Relaxed structures from a DFT study of the etch step (*Ge)(*GeH)(*Si)SiH + HCl(g) → (*Ge)(*GeH)SiHCl + *SiH (HCl breaking the Si-Si back bond) on Si0.5Ge0.5(100)-(2×1), with one H on each dimer atom

They can include metastable forms, forms that only their symmetry keeps from distorting, and reference structures, such as a clean host or a free molecule. Many lattices were held, and may come from another functional. Learned potentials proposed many of the starting structures, and made any amorphous part.

A slab (1 Cl, 28 Ge, 25 H and 28 Si atoms), relaxed in r2SCAN+rVV10 with the first 32 atoms held:
82
Lattice="11.0667 0 0 0 11.0667 0 0 0 25" pbc="T T F"
H 3.598 0.842 6.015
H 9.121 0.841 6.005
H 4.704 1.916 6.021
H 10.257 1.954 6.036
H 0.807 3.582 6.037
H 6.372 3.599 6.016
H 1.93 4.685 6.029
H 7.483 4.721 6.046
H 9.133 6.326 6.044
H 3.584 6.371 6
H 4.724 7.489 6.036
H 10.237 7.505 6.044
H 0.831 9.102 6.049
H 6.342 9.119 6.042
H 1.928 10.234 6.016
H 7.467 10.225 6.018
Ge 2.767 0 6.959
Ge 8.3 0 6.959
Si 0 2.767 6.959
Ge 5.533 2.767 6.959
Ge 2.767 5.533 6.959
Si 8.3 5.533 6.959
Si 0 8.3 6.959
Si 5.533 8.3 6.959
Si 1.383 1.383 8.343
Ge 6.917 1.383 8.343
Si 4.15 4.15 8.343
Ge 9.683 4.15 8.343
Si 1.383 6.917 8.343
Si 6.917 6.917 8.343
Ge 4.15 9.683 8.343
Ge 9.683 9.683 8.343
Si 5.538 0.008 9.708
Si 2.727 2.81 9.686
Si 0.071 5.505 9.715
Ge 5.528 5.532 9.729
Ge 2.752 8.269 9.745
Si 8.262 8.294 9.68
Ge 11.059 0.049 9.763
Ge 8.32 2.746 9.795
Ge 4.123 1.407 11.021
Ge 9.67 6.886 10.986
Si 1.391 9.695 11.048
Si 6.915 4.16 11.081
Ge 6.913 9.699 11.116
Si 9.711 1.41 11.234
Si 1.394 4.127 11.175
Ge 4.164 6.915 11.238
Si 2.749 11.051 12.347
Ge 5.546 2.787 12.447
Si 8.263 5.541 12.357
Ge 11.058 8.31 12.363
Si 0.018 2.774 12.594
Si 5.535 8.379 12.571
Ge 8.346 11.038 12.62
Ge 2.771 5.486 12.701
Si 7.013 6.967 13.731
Si 1.399 1.241 13.799
Si 4.057 9.765 13.819
Ge 9.594 4.246 13.88
Si 9.774 9.587 13.907
Ge 6.834 1.366 13.956
Ge 1.269 6.974 13.957
Ge 4.218 4.008 14.101
H 6.105 6.069 14.489
Si 4.964 0.405 15.122
Ge 8.77 7.797 15.133
Ge 2.255 8.868 15.135
Si 0.481 10.568 15.071
Ge 3.171 2.073 15.152
Si 10.49 6.059 15.167
Ge 7.903 3.13 15.262
Si 5.83 4.199 15.926
H 8.313 8.201 16.548
H 0.137 11.002 16.456
H 5.312 11.036 16.505
H 2.74 2.389 16.602
H 8.542 2.583 16.562
H 10.823 5.662 16.565
H 2.678 8.545 16.585
H 5.317 3.167 16.877
Cl 5.927 5.875 17.144

A slab (1 Cl, 28 Ge, 25 H and 28 Si atoms), relaxed in r2SCAN+rVV10 with the first 32 atoms held:
82
Lattice="11.0667 0 0 0 11.0667 0 0 0 25" pbc="T T F"
H 3.598 0.842 6.015
H 9.121 0.841 6.005
H 4.704 1.916 6.021
H 10.257 1.954 6.036
H 0.807 3.582 6.037
H 6.372 3.599 6.016
H 1.93 4.685 6.029
H 7.483 4.721 6.046
H 9.133 6.326 6.044
H 3.584 6.371 6
H 4.724 7.489 6.036
H 10.237 7.505 6.044
H 0.831 9.102 6.049
H 6.342 9.119 6.042
H 1.928 10.234 6.016
H 7.467 10.225 6.018
Ge 2.767 0 6.959
Ge 8.3 0 6.959
Si 0 2.767 6.959
Ge 5.533 2.767 6.959
Ge 2.767 5.533 6.959
Si 8.3 5.533 6.959
Si 0 8.3 6.959
Si 5.533 8.3 6.959
Si 1.383 1.383 8.343
Ge 6.917 1.383 8.343
Si 4.15 4.15 8.343
Ge 9.683 4.15 8.343
Si 1.383 6.917 8.343
Si 6.917 6.917 8.343
Ge 4.15 9.683 8.343
Ge 9.683 9.683 8.343
Si 2.724 2.807 9.673
Si 0.054 5.512 9.705
Ge 5.533 5.536 9.728
Ge 2.755 8.279 9.747
Si 8.256 8.3 9.689
Si 5.55 11.044 9.718
Ge 11.066 0.046 9.765
Ge 8.332 2.744 9.793
Ge 4.116 1.382 10.989
Ge 9.663 6.896 10.992
Si 1.368 4.126 11.135
Si 6.937 4.17 11.071
Si 1.399 9.704 11.066
Si 9.716 1.4 11.236
Ge 4.166 6.926 11.232
Ge 6.905 9.661 11.176
Ge 5.535 2.775 12.366
Si 8.275 5.549 12.377
Ge 11.05 8.325 12.367
Si 2.77 11.054 12.371
Si 0.038 2.766 12.581
Ge 2.734 5.49 12.617
Ge 8.34 11.056 12.641
Si 5.542 8.305 12.665
Si 1.458 1.293 13.825
Ge 6.828 1.435 13.935
Ge 9.635 4.236 13.863
Si 6.989 6.838 13.877
Ge 1.283 6.976 13.929
Si 9.777 9.607 13.922
Si 4.093 9.784 13.858
Ge 4.231 4.079 13.952
Si 4.994 0.471 15.128
Si 6.07 5.066 15.132
Ge 8.805 7.784 15.149
Ge 2.245 8.888 15.108
Si 0.494 10.609 15.075
Ge 3.254 2.187 15.153
Ge 7.781 3.313 15.169
Si 10.528 6.047 15.151
H 5.345 0.083 16.522
H 5.721 5.441 16.53
H 10.879 5.646 16.544
H 0.163 11.008 16.474
H 2.821 2.531 16.596
H 8.19 2.964 16.618
H 8.408 8.162 16.59
H 2.603 8.547 16.587
H 4.273 8.438 17.191
Cl 5.492 8.305 17.594

A slab (1 Cl, 28 Ge, 25 H and 28 Si atoms), relaxed in r2SCAN+rVV10 with the first 32 atoms held:
82
Lattice="11.0667 0 0 0 11.0667 0 0 0 25" pbc="T T F"
H 3.598 0.842 6.015
H 9.121 0.841 6.005
H 4.704 1.916 6.021
H 10.257 1.954 6.036
H 0.807 3.582 6.037
H 6.372 3.599 6.016
H 1.93 4.685 6.029
H 7.483 4.721 6.046
H 9.133 6.326 6.044
H 3.584 6.371 6
H 4.724 7.489 6.036
H 10.237 7.505 6.044
H 0.831 9.102 6.049
H 6.342 9.119 6.042
H 1.928 10.234 6.016
H 7.467 10.225 6.018
Ge 2.767 0 6.959
Ge 8.3 0 6.959
Si 0 2.767 6.959
Ge 5.533 2.767 6.959
Ge 2.767 5.533 6.959
Si 8.3 5.533 6.959
Si 0 8.3 6.959
Si 5.533 8.3 6.959
Si 1.383 1.383 8.343
Ge 6.917 1.383 8.343
Si 4.15 4.15 8.343
Ge 9.683 4.15 8.343
Si 1.383 6.917 8.343
Si 6.917 6.917 8.343
Ge 4.15 9.683 8.343
Ge 9.683 9.683 8.343
Si 2.724 2.806 9.674
Si 0.054 5.512 9.705
Ge 5.532 5.536 9.728
Ge 2.754 8.28 9.746
Si 8.256 8.3 9.69
Si 5.549 11.045 9.719
Ge 11.065 0.046 9.765
Ge 8.331 2.743 9.792
Ge 4.115 1.381 10.992
Ge 9.663 6.897 10.992
Si 1.368 4.125 11.136
Si 6.935 4.168 11.07
Si 1.401 9.705 11.066
Si 9.715 1.399 11.235
Ge 4.163 6.925 11.232
Ge 6.903 9.661 11.177
Ge 5.534 2.775 12.369
Si 8.276 5.546 12.374
Ge 11.054 8.325 12.367
Si 2.773 11.05 12.374
Si 0.04 2.761 12.581
Ge 2.73 5.492 12.62
Ge 8.337 11.058 12.64
Si 5.535 8.308 12.665
Si 1.458 1.288 13.826
Ge 6.826 1.435 13.939
Ge 9.634 4.23 13.86
Si 6.98 6.833 13.869
Ge 1.291 6.989 13.935
Si 9.786 9.619 13.917
Si 4.084 9.777 13.87
Ge 4.225 4.078 13.954
Si 4.992 0.468 15.13
Si 6.068 5.062 15.132
Si 10.539 6.036 15.142
Ge 8.82 7.773 15.111
Ge 2.256 8.881 15.147
Si 0.505 10.602 15.081
Ge 3.253 2.185 15.155
Ge 7.781 3.313 15.171
H 5.347 0.088 16.524
H 5.727 5.444 16.53
H 10.866 5.651 16.546
H 0.153 11.018 16.471
H 2.82 2.529 16.598
H 8.19 2.97 16.622
H 8.439 8.148 16.575
H 2.621 8.538 16.606
H 6.762 8.173 17.231
Cl 5.513 8.296 17.531
